Relaxed crystal structures

LiInTe (P4/nmm), relaxed in r2SCAN+rVV10:
{"group": "P4/nmm", "origin": 2, "cell": {"a": 4.816, "c": 7.003}, "sites": [["Li", "2a", 0.75, 0.25, 0], ["Te", "2c", 0.25, 0.25, 0.225], ["In", "2c", 0.25, 0.25, 0.6763]]}

LiInTe (R-3m), relaxed in r2SCAN+rVV10:
{"group": "R-3m", "cell": {"a": 4.603, "c": 26.836}, "sites": [["In", "6c", 0, 0, 0.134], ["Te", "6c", 0, 0, 0.4028], ["Li", "6c", 0, 0, 0.298]]}

Ba3In2Te4 (P-3m1), relaxed in r2SCAN+rVV10:
{"group": "P-3m1", "cell": {"a": 4.852, "c": 17.299}, "sites": [["Ba", "1a", 0, 0, 0], ["Ba", "2d", "1/3", "2/3", 0.7608], ["Te", "2d", "1/3", "2/3", 0.1197], ["Te", "2c", 0, 0, 0.3587], ["In", "2d", "1/3", "2/3", 0.4516]]}

Ca3In2Te4 (P-3m1), relaxed in r2SCAN:
{"group": "P-3m1", "cell": {"a": 4.536, "c": 16.453}, "sites": [["Ca", "1a", 0, 0, 0], ["Ca", "2d", "1/3", "2/3", 0.7772], ["Te", "2d", "1/3", "2/3", 0.1115], ["Te", "2c", 0, 0, 0.3354], ["In", "2d", "1/3", "2/3", 0.4423]]}

Na4In2Te3 (R-3m), relaxed in r2SCAN+rVV10:
{"group": "R-3m", "cell": {"a": 4.943, "c": 40.029}, "sites": [["Te", "3a", 0, 0, 0], ["Te", "6c", 0, 0, 0.4401], ["Na", "6c", 0, 0, 0.3609], ["Na", "6c", 0, 0, 0.0792], ["In", "6c", 0, 0, 0.1868]]}

Ba2In2Te3 (R-3m), relaxed in r2SCAN+rVV10:
{"group": "R-3m", "cell": {"a": 4.814, "c": 39.82}, "sites": [["Te", "3a", 0, 0, 0], ["Te", "6c", 0, 0, 0.438], ["Ba", "6c", 0, 0, 0.281], ["In", "6c", 0, 0, 0.1453]]}

Na2In2Te3 (C2/m), relaxed in r2SCAN:
{"group": "C2/m", "cell": {"a": 7.722, "b": 13.388, "c": 9.461, "beta": 105.84}, "sites": [["In", "8j", 0.051, 0.1656, 0.1515], ["Na", "2b", 0, 0.5, 0], ["Na", "2c", 0, 0, 0.5], ["Na", "4h", 0, 0.6748, 0.5], ["Te", "4i", 0.2696, 0, 0.2774], ["Te", "8j", 0.2508, 0.3391, 0.2722]]}

NaInTe (Cmcm), relaxed in r2SCAN:
{"group": "Cmcm", "cell": {"a": 4.232, "b": 17.797, "c": 5.1}, "sites": [["In", "4c", 0, 0.0339, 0.25], ["Te", "4c", 0, 0.6478, 0.25], ["Na", "4c", 0, 0.8276, 0.25]]}

BaIn2Te2 (Pmm2), relaxed in r2SCAN+rVV10:
{"group": "Pmm2", "cell": {"a": 5.225, "b": 4.374, "c": 8.594}, "sites": [["In", "1a", 0, 0, 0.072], ["In", "1c", 0.5, 0, 0.9526], ["Te", "1b", 0, 0.5, 0.3128], ["Te", "1d", 0.5, 0.5, 0.7369], ["Ba", "1c", 0.5, 0, 0.432]]}
